Relaxed surfaces of Ti3Ta4W3B8N2C4 (P-6m2)

Miller indices refer to the conventional cell with roughly a = 3.0 Å, c = 30.2 Å. A slab's termination, or an adsorbate's site, needn't be the most stable one. Unless it was free, the lattice is the bulk crystal's, which may come from another functional.

A (0001) slab (16 B, 8 C, 4 N, 8 Ta, 6 Ti and 6 W atoms), relaxed in r2SCAN with the first 36 atoms held:
48
Lattice="2.9818 0 0 0 5.1646 0 0 0 45.0698" pbc="T T F"
W 0 0 11.768
W 1.491 2.582 11.768
C 0 1.722 13.184
C 1.491 4.304 13.184
W 0 0 14.584
W 1.491 2.582 14.584
C 0 1.722 15.985
C 1.491 4.304 15.985
W 0 0 17.4
W 1.491 2.582 17.4
C 0 1.722 18.781
C 1.491 4.304 18.781
Ta 0 0 20.233
Ta 1.491 2.582 20.233
N 0 1.722 21.719
N 1.491 4.304 21.719
Ta 0 0 23.145
Ta 1.491 2.582 23.145
B 1.491 0.861 24.832
B 0 1.722 24.809
B 0 3.443 24.832
B 1.491 4.304 24.809
Ti 0 0 26.43
Ti 1.491 2.582 26.43
B 0 1.722 28.048
B 1.491 4.304 28.048
B 1.491 0.861 28.056
B 0 3.443 28.056
Ti 0 0 29.669
Ti 1.491 2.582 29.669
B 1.491 0.861 31.283
B 0 1.722 31.291
B 0 3.443 31.283
B 1.491 4.304 31.291
Ti 0 0 32.908
Ti 1.491 2.582 32.908
N 1.491 4.241 7.806
Ta 0 5.12 8.82
Ta 1.491 2.609 8.961
C 0 1.746 10.404
C 1.491 4.288 10.437
B 0 1.727 34.505
B 1.491 4.297 34.536
B 1.491 0.871 34.56
B 0 3.436 34.574
Ta 0 0.05 36.198
Ta 1.491 2.583 36.317
N 0 1.627 37.371

A (0001) slab (8 B, 4 C, 2 N, 4 Ta, 3 Ti and 3 W atoms), relaxed in r2SCAN with the first 17 atoms held:
24
Lattice="2.9818 0 0 -1.4909 2.5823 0 0 0 43.584" pbc="T T F"
Ti 0 0 12.161
B 1.491 0.861 13.787
B 0 1.722 13.779
Ti 0 0 15.4
B 1.491 0.861 17.014
B 0 1.722 17.022
Ti 0 0 18.64
B 1.491 0.861 20.238
B 0 1.722 20.261
Ta 0 0 21.925
N 0 1.722 23.351
Ta 0 0 24.837
C 0 1.722 26.289
W 0 0 27.669
C 0 1.722 29.085
W 0 0 30.485
C 0 1.722 31.886
N 0 1.722 7.688
Ta 0 0 8.701
B 1.491 0.861 10.488
B 0 1.722 10.555
W 0 0 33.307
C 0 1.722 34.666
Ta 0 0 36.138

A (10-17) slab (40 B, 20 C, 10 N, 20 Ta, 15 Ti and 15 W atoms), relaxed in r2SCAN with the first 46 atoms held:
120
Lattice="2.9818 0 0 1.4909 35.1704 0 0 0 26.8586" pbc="T T F"
N 2.982 5.05 11.253
Ta 1.491 6.767 11.279
B 2.982 25.25 11.314
Ti 1.491 27.083 11.409
B 2.982 28.92 11.507
B 1.491 1.073 11.88
N 1.491 21.272 11.941
Ta 2.982 22.938 11.936
Ta 2.982 2.942 11.997
C 1.491 11.296 11.985
W 2.982 12.94 11.967
B 1.491 24.827 12.065
B 1.491 32.138 12.431
Ti 2.982 33.967 12.524
B 2.982 0.611 12.607
C 2.982 17.425 12.647
W 1.491 9.197 12.734
Ta 1.491 19.113 12.655
C 2.982 7.571 12.763
B 2.982 28.028 12.979
Ti 1.491 29.862 13.074
B 2.982 31.688 13.165
C 1.491 13.699 13.425
W 2.982 15.356 13.414
N 1.491 3.723 13.468
Ta 2.982 5.44 13.494
B 1.491 23.923 13.53
Ti 2.982 25.756 13.625
B 1.491 27.593 13.722
B 1.491 34.916 14.095
Ta 1.491 1.615 14.212
C 2.982 9.969 14.2
W 1.491 11.613 14.182
N 2.982 19.945 14.157
Ta 1.491 21.611 14.151
B 2.982 23.5 14.28
B 2.982 30.81 14.646
Ti 1.491 32.64 14.739
B 2.982 34.454 14.822
W 2.982 7.87 14.95
C 1.491 16.098 14.862
Ta 2.982 17.786 14.87
C 1.491 6.243 14.978
B 1.491 26.701 15.194
Ti 2.982 28.534 15.289
B 1.491 30.361 15.38
B 1.491 3.86 7.391
Ta 2.982 5.557 7.622
B 2.982 3.303 7.941
B 1.491 34.949 8.004
Ti 1.491 1.495 8.075
B 2.982 30.814 8.57
Ti 1.491 32.526 8.639
B 2.982 34.382 8.552
N 1.491 6.416 9.086
Ta 2.982 8.053 9.142
C 1.491 16.258 9.149
W 2.982 17.707 9.132
B 1.491 26.626 9.101
B 1.491 30.244 9.128
Ti 2.982 28.372 9.215
B 2.982 2.425 9.599
B 2.982 26.049 9.607
Ta 1.491 4.304 9.749
N 2.982 22.585 9.834
Ta 1.491 24.163 9.828
C 2.982 12.667 9.855
W 1.491 14.148 9.856
B 2.982 33.489 10.151
Ti 2.982 0.159 10.298
B 1.491 1.967 10.356
C 1.491 18.752 10.385
Ta 2.982 20.449 10.433
C 1.491 8.973 10.47
W 2.982 10.58 10.542
B 1.491 29.359 10.719
Ti 2.982 31.195 10.861
B 1.491 33.031 10.91
C 2.982 14.976 11.27
W 1.491 16.64 11.257
C 2.982 12.388 15.631
W 1.491 14.029 15.613
N 2.982 2.46 15.653
Ta 1.491 4.118 15.674
B 2.982 22.593 15.782
Ti 1.491 24.407 15.842
B 2.982 26.249 15.98
W 2.982 10.337 16.345
C 1.491 8.679 16.379
N 1.491 18.627 16.418
Ta 2.982 20.297 16.357
Ta 2.982 0.292 16.521
B 2.982 33.577 16.472
B 1.491 22.144 16.566
Ti 2.982 31.311 16.93
C 2.982 14.773 17.043
B 1.491 29.458 16.996
B 1.491 33.03 17.048
C 2.982 4.972 17.127
W 1.491 6.619 17.089
Ta 1.491 16.477 17.051
Ti 1.491 27.188 17.494
B 2.982 25.334 17.58
B 2.982 28.897 17.564
N 1.491 1.252 17.69
C 1.491 11.04 17.788
W 2.982 12.713 17.828
Ta 2.982 2.82 17.915
Ti 2.982 23.052 18.06
B 1.491 24.774 18.141
B 1.491 21.212 18.16
W 1.491 9.018 18.43
C 2.982 7.461 18.542
Ta 1.491 18.869 18.513
N 2.982 17.246 18.551
B 2.982 20.593 18.72
C 1.491 13.693 19.041
W 2.982 5.336 19.139
C 1.491 3.966 19.172
Ta 2.982 15.147 19.17

A (10-15) slab (40 B, 20 C, 10 N, 20 Ta, 15 Ti and 15 W atoms), relaxed in r2SCAN with the first 60 atoms held:
120
Lattice="2.9818 0 0 1.4909 32.8165 0 0 0 28.9886" pbc="T T F"
B 2.982 24.644 11.685
Ta 1.491 22.755 11.812
B 1.491 31.59 11.849
W 2.982 16.457 11.926
N 2.982 21.105 12.043
Ti 2.982 29.768 12.005
W 1.491 10.263 12.084
Ta 2.982 3.966 12.198
C 1.491 14.817 12.161
B 1.491 27.939 12.158
B 1.491 2.098 12.335
C 2.982 8.655 12.332
Ta 2.982 19.061 13.041
B 2.982 27.608 12.953
B 2.982 1.738 13.117
Ti 1.491 25.775 13.105
W 1.491 12.852 13.192
Ta 2.982 6.643 13.344
C 1.491 17.388 13.261
B 2.982 23.945 13.258
Ti 2.982 32.746 13.28
C 2.982 11.226 13.433
B 1.491 30.921 13.435
N 1.491 4.939 13.551
B 1.491 23.628 14.059
Ta 2.982 21.739 14.186
B 2.982 30.574 14.223
W 1.491 15.441 14.3
N 1.491 20.089 14.417
Ti 1.491 28.753 14.379
W 2.982 9.247 14.458
C 2.982 13.801 14.535
B 2.982 26.923 14.533
Ta 1.491 2.95 14.572
B 2.982 1.082 14.709
C 1.491 7.639 14.706
B 1.491 26.592 15.327
Ta 1.491 18.045 15.415
B 1.491 0.722 15.491
Ti 2.982 24.759 15.479
W 2.982 11.836 15.566
C 2.982 16.372 15.635
B 1.491 22.929 15.632
Ta 1.491 5.627 15.718
Ti 1.491 31.73 15.654
C 1.491 10.21 15.807
B 2.982 29.905 15.809
N 2.982 3.923 15.925
B 2.982 22.612 16.433
Ta 1.491 20.723 16.56
B 1.491 29.558 16.597
W 2.982 14.425 16.674
W 1.491 8.231 16.832
N 2.982 19.073 16.791
Ti 2.982 27.737 16.753
Ta 2.982 1.934 16.946
C 1.491 12.785 16.909
B 1.491 25.907 16.907
B 1.491 0.066 17.083
C 2.982 6.623 17.08
B 1.491 4.24 7.519
Ta 2.982 5.952 7.517
B 2.982 3.764 8.141
Ti 1.491 1.991 8.517
B 2.982 0.283 8.683
Ta 2.982 8.62 8.684
W 1.491 14.637 8.673
N 1.491 7.001 8.857
C 2.982 13.208 8.858
B 2.982 32.615 9.308
Ti 1.491 30.796 9.643
W 1.491 17.314 9.657
Ta 1.491 5.006 9.795
W 2.982 11.295 9.764
B 2.982 29.092 9.799
B 2.982 3.123 9.897
C 1.491 9.705 9.874
C 2.982 15.769 9.859
B 1.491 28.603 10.433
B 1.491 2.771 10.708
Ta 1.491 20.047 10.738
C 2.982 18.39 10.841
Ti 2.982 26.785 10.769
Ti 2.982 0.972 10.901
W 2.982 13.845 10.904
B 1.491 25.056 10.938
Ta 1.491 7.648 10.984
B 2.982 31.946 11.015
C 1.491 12.183 11.102
N 2.982 5.956 11.194
B 2.982 25.569 17.746
Ta 2.982 17.035 17.786
B 1.491 32.438 17.826
Ti 1.491 23.726 17.855
N 1.491 2.995 18.048
W 1.491 10.815 17.952
C 1.491 15.372 18.003
B 2.982 21.926 18.035
Ti 2.982 30.733 17.992
Ta 2.982 4.562 18.093
C 2.982 9.125 18.15
B 1.491 28.893 18.317
Ta 2.982 19.731 18.912
B 1.491 21.586 18.872
W 2.982 7.192 19.041
C 2.982 11.86 18.953
W 1.491 13.432 18.99
B 2.982 28.413 18.957
Ti 1.491 26.709 19.118
C 1.491 5.835 19.209
N 1.491 18.092 19.176
B 2.982 24.883 19.45
C 2.982 14.457 20.121
B 1.491 24.398 20.081
Ta 1.491 15.951 20.222
Ti 2.982 22.684 20.234
B 1.491 20.898 20.563
Ta 1.491 18.596 21.222
B 2.982 20.353 21.21
N 2.982 17.144 21.359

A (1 0 -1 10) slab (48 B, 24 C, 12 N, 24 Ta, 18 Ti and 18 W atoms), relaxed in r2SCAN with the first 48 atoms held:
144
Lattice="2.9818 0 0 0 39.712 0 0 0 25.8312" pbc="T T F"
C 0 9.051 11.425
N 1.491 12.962 11.374
B 0 16.989 11.421
C 1.491 5.248 11.569
Ta 0 14.606 11.647
B 1.491 21.129 11.565
C 0 1.441 11.709
Ta 1.491 10.714 11.715
B 0 25.272 11.713
W 0 6.883 11.835
Ti 1.491 18.78 11.821
B 1.491 29.412 11.857
N 0 33.438 11.904
C 1.491 37.349 11.853
W 1.491 3.064 11.966
Ti 0 22.92 11.966
B 1.491 16.447 12.09
Ti 1.491 27.06 12.11
W 0 38.958 12.097
B 0 20.575 12.225
Ta 1.491 35.127 12.216
Ta 0 31.235 12.285
B 1.491 24.706 12.361
B 0 28.834 12.496
N 0 11.283 13.335
C 1.491 7.372 13.387
B 1.491 15.31 13.383
C 0 3.569 13.531
B 0 19.449 13.527
Ta 1.491 12.926 13.609
Ta 0 9.035 13.677
B 1.491 23.593 13.674
C 1.491 39.473 13.671
W 1.491 5.204 13.797
Ti 0 17.101 13.783
B 0 27.732 13.819
C 0 35.67 13.815
W 0 1.385 13.928
Ti 1.491 21.241 13.928
N 1.491 31.759 13.866
B 0 14.767 14.052
Ti 0 25.381 14.072
W 1.491 37.279 14.058
B 1.491 18.896 14.187
Ta 1.491 29.556 14.246
Ta 0 33.448 14.178
B 0 23.027 14.323
B 1.491 27.155 14.458
N 1.491 16.289 7.546
B 0 20.405 7.469
C 0 12.546 7.559
B 1.491 24.637 7.67
C 1.491 8.593 7.76
Ta 1.491 13.93 7.81
Ta 0 17.822 7.783
B 0 28.815 7.818
C 0 4.808 7.9
B 1.491 19.745 7.866
Ti 1.491 22.099 7.881
B 1.491 33.023 7.888
C 1.491 1.048 8.008
W 0 10.047 7.998
Ti 0 26.307 8.039
W 1.491 6.26 8.13
B 0 23.975 8.116
N 0 36.946 8.093
Ti 1.491 30.503 8.167
W 0 2.481 8.252
B 1.491 28.166 8.266
B 0 32.358 8.33
Ta 1.491 38.386 8.344
Ta 0 34.709 8.358
B 1.491 18.68 9.405
C 1.491 10.664 9.484
N 0 14.602 9.461
B 0 22.822 9.529
C 0 6.847 9.646
Ta 0 12.368 9.746
Ta 1.491 16.27 9.664
B 1.491 26.996 9.686
C 1.491 3.056 9.787
Ti 0 20.451 9.824
B 0 31.163 9.811
W 1.491 8.514 9.895
C 0 39.013 9.901
W 0 4.7 10.03
Ti 1.491 24.615 9.996
N 1.491 35.153 9.978
B 0 18.127 10.085
Ti 0 28.794 10.146
W 1.491 0.901 10.154
B 1.491 22.246 10.206
Ta 1.491 32.969 10.271
Ta 0 36.812 10.284
B 0 26.412 10.36
B 1.491 30.573 10.489
N 1.491 9.591 15.35
C 0 5.68 15.364
B 0 13.613 15.381
C 1.491 1.912 15.485
B 1.491 17.746 15.527
Ta 1.491 7.354 15.63
Ta 0 11.248 15.568
C 0 37.829 15.616
W 0 3.545 15.728
Ti 1.491 15.385 15.747
B 0 21.908 15.68
B 1.491 26.036 15.792
N 0 30.124 15.85
C 1.491 34.031 15.778
W 1.491 39.466 15.847
Ti 0 19.544 15.892
W 0 35.659 15.991
B 1.491 13.034 16.081
Ti 1.491 23.696 16.052
Ta 1.491 31.812 16.12
B 0 17.176 16.214
Ta 0 27.892 16.235
B 1.491 21.33 16.358
B 0 25.458 16.478
N 0 7.848 17.225
C 1.491 4.038 17.272
C 0 0.316 17.397
Ta 0 5.665 17.506
Ta 1.491 9.477 17.453
B 1.491 11.845 17.5
C 1.491 36.241 17.542
W 1.491 1.895 17.56
B 0 16.004 17.63
Ti 0 13.675 17.705
N 1.491 28.494 17.739
C 0 32.41 17.718
W 0 37.827 17.685
B 1.491 20.176 17.77
W 1.491 34.001 17.826
B 0 11.143 17.949
Ti 1.491 17.853 17.854
Ti 0 22.034 18.001
B 0 24.387 18.036
Ta 0 30.184 17.978
B 1.491 15.359 18.084
Ta 1.491 26.215 18.091
B 0 19.527 18.226
B 1.491 23.734 18.43
